Relaxed surfaces of Ni6Pt (C2/m)

Miller indices refer to the conventional cell with roughly a = 11.0 Å, b = 2.6 Å, c = 6.2 Å, beta = 111.4°. A slab's termination, or an adsorbate's site, needn't be the most stable one. Unless it was free, the lattice is the bulk crystal's, which may come from another functional.

A (31-1) slab (30 Ni and 5 Pt atoms, net moment 25.8 μB), relaxed in r2SCAN:
35
Lattice="6.6418 0 0 -3.303 5.7812 0 0 0 22.57" pbc="T T F"
Pt -0.334 5.209 7.044
Ni 5.334 0.284 7.215
Ni 0.993 1.147 7.175
Ni 3.401 1.944 7.218
Ni -0.887 2.71 7.211
Ni 1.534 3.529 7.215
Ni 3.833 4.35 7.176
Ni 3.882 0.561 9.228
Ni -0.457 1.42 9.205
Ni 1.955 2.232 9.237
Ni 4.305 2.988 9.231
Ni 0.082 3.806 9.22
Ni 2.389 4.64 9.208
Pt -1.818 5.494 9.195
Ni 4.71 1.694 11.249
Pt 0 0 11.285
Ni 2.422 0.861 11.312
Ni 0.493 2.523 11.273
Ni 2.846 3.258 11.297
Ni -1.371 4.088 11.321
Ni 0.917 4.92 11.258
Ni 3.257 1.975 13.349
Ni -0.966 2.793 13.339
Ni 1.384 3.549 13.333
Ni -0.543 5.221 13.342
Pt 5.156 0.288 13.375
Ni 0.95 1.141 13.362
Ni 3.796 4.361 13.365
Ni -0.495 1.431 15.394
Ni 1.805 2.253 15.355
Ni 4.226 3.071 15.359
Ni -0.062 3.838 15.352
Ni 2.346 4.634 15.395
Ni -1.995 5.497 15.355
Pt 3.673 0.572 15.526

A (31-1) slab with H added as an adsorbate (1 H, 30 Ni and 5 Pt atoms, net moment 25.3 μB), relaxed in r2SCAN with the first 21 atoms held:
36
Lattice="6.6418 0 0 -3.303 5.7812 0 0 0 22.57" pbc="T T F"
Pt -0.334 5.209 5.794
Ni 0.993 1.147 5.925
Ni 3.833 4.35 5.926
Ni 5.334 0.284 5.965
Ni 3.401 1.944 5.968
Ni -0.887 2.71 5.961
Ni 1.534 3.529 5.965
Pt -1.818 5.494 7.945
Ni 3.882 0.561 7.978
Ni -0.457 1.42 7.955
Ni 1.955 2.232 7.987
Ni 4.305 2.988 7.981
Ni 0.082 3.806 7.97
Ni 2.389 4.64 7.958
Pt 0 0 10.035
Ni 4.71 1.694 9.999
Ni 0.493 2.523 10.023
Ni 2.846 3.258 10.047
Ni 0.917 4.92 10.008
Ni 2.422 0.861 10.062
Ni -1.371 4.088 10.071
Pt 5.16 0.299 12.125
Ni 0.953 1.14 12.108
Ni 3.247 1.973 12.099
Ni -0.964 2.797 12.082
Ni 1.385 3.551 12.081
Ni 3.794 4.359 12.113
Ni -0.537 5.21 12.093
Ni 1.814 2.249 14.121
Ni 4.206 3.067 14.104
Ni -0.075 3.845 14.124
Ni 2.353 4.645 14.145
Ni -1.99 5.48 14.099
Ni -0.511 1.413 14.151
Pt 3.668 0.566 14.26
H 0.411 2.498 15.038

A (31-1) slab with H added as an adsorbate (1 H, 30 Ni and 5 Pt atoms, net moment 25.5 μB), relaxed in r2SCAN with the first 21 atoms held:
36
Lattice="6.6418 0 0 -3.303 5.7812 0 0 0 22.57" pbc="T T F"
Pt -0.334 5.209 5.794
Ni 0.993 1.147 5.925
Ni 3.833 4.35 5.926
Ni 5.334 0.284 5.965
Ni 3.401 1.944 5.968
Ni -0.887 2.71 5.961
Ni 1.534 3.529 5.965
Pt -1.818 5.494 7.945
Ni 3.882 0.561 7.978
Ni -0.457 1.42 7.955
Ni 1.955 2.232 7.987
Ni 4.305 2.988 7.981
Ni 0.082 3.806 7.97
Ni 2.389 4.64 7.958
Pt 0 0 10.035
Ni 4.71 1.694 9.999
Ni 0.493 2.523 10.023
Ni 2.846 3.258 10.047
Ni 0.917 4.92 10.008
Ni 2.422 0.861 10.062
Ni -1.371 4.088 10.071
Pt 5.155 0.282 12.122
Ni 0.949 1.141 12.111
Ni 3.259 1.98 12.095
Ni -0.972 2.793 12.088
Ni 1.381 3.549 12.082
Ni 3.797 4.362 12.116
Ni -0.548 5.224 12.086
Ni -0.512 1.451 14.137
Ni 1.79 2.245 14.097
Ni 4.219 3.074 14.142
Ni -0.052 3.846 14.09
Ni -1.997 5.512 14.137
Ni 2.325 4.646 14.172
Pt 3.666 0.583 14.251
H 3.741 4.415 15.053

A (31-1) slab with H added as an adsorbate (1 H, 30 Ni and 5 Pt atoms, net moment 25.8 μB), relaxed in r2SCAN with the first 21 atoms held:
36
Lattice="6.6418 0 0 -3.303 5.7812 0 0 0 22.57" pbc="T T F"
Pt -0.334 5.209 5.794
Ni 0.993 1.147 5.925
Ni 3.833 4.35 5.926
Ni 5.334 0.284 5.965
Ni 3.401 1.944 5.968
Ni -0.887 2.71 5.961
Ni 1.534 3.529 5.965
Pt -1.818 5.494 7.945
Ni 3.882 0.561 7.978
Ni -0.457 1.42 7.955
Ni 1.955 2.232 7.987
Ni 4.305 2.988 7.981
Ni 0.082 3.806 7.97
Ni 2.389 4.64 7.958
Pt 0 0 10.035
Ni 4.71 1.694 9.999
Ni 0.493 2.523 10.023
Ni 2.846 3.258 10.047
Ni 0.917 4.92 10.008
Ni 2.422 0.861 10.062
Ni -1.371 4.088 10.071
Pt 5.146 0.285 12.132
Ni 0.945 1.146 12.111
Ni 3.256 1.979 12.091
Ni -0.971 2.795 12.085
Ni 1.383 3.544 12.088
Ni 3.795 4.37 12.123
Ni -0.546 5.224 12.083
Ni -0.512 1.431 14.144
Ni 1.783 2.247 14.114
Ni 4.224 3.078 14.106
Ni -0.068 3.827 14.09
Ni 2.344 4.632 14.14
Ni -2.01 5.49 14.121
Pt 3.693 0.568 14.309
H 2.189 0.867 15.168

A (31-1) slab with O added as an adsorbate (30 Ni, 1 O and 5 Pt atoms, net moment 25.3 μB), relaxed in r2SCAN with the first 21 atoms held:
36
Lattice="6.6418 0 0 -3.303 5.7812 0 0 0 22.57" pbc="T T F"
Pt -0.334 5.209 5.794
Ni 0.993 1.147 5.925
Ni 3.833 4.35 5.926
Ni 5.334 0.284 5.965
Ni 3.401 1.944 5.968
Ni -0.887 2.71 5.961
Ni 1.534 3.529 5.965
Pt -1.818 5.494 7.945
Ni 3.882 0.561 7.978
Ni -0.457 1.42 7.955
Ni 1.955 2.232 7.987
Ni 4.305 2.988 7.981
Ni 0.082 3.806 7.97
Ni 2.389 4.64 7.958
Pt 0 0 10.035
Ni 4.71 1.694 9.999
Ni 0.493 2.523 10.023
Ni 2.846 3.258 10.047
Ni 0.917 4.92 10.008
Ni 2.422 0.861 10.062
Ni -1.371 4.088 10.071
Pt 5.163 0.31 12.124
Ni 0.956 1.14 12.122
Ni 3.236 1.969 12.09
Ni -0.954 2.808 12.09
Ni 1.389 3.547 12.088
Ni 3.797 4.356 12.105
Ni -0.527 5.199 12.088
Ni 4.168 3.059 14.094
Ni 2.374 4.676 14.143
Ni -1.974 5.434 14.09
Pt 3.665 0.559 14.248
Ni -0.512 1.368 14.205
Ni 1.835 2.258 14.173
Ni -0.099 3.85 14.177
O 0.412 2.492 15.28
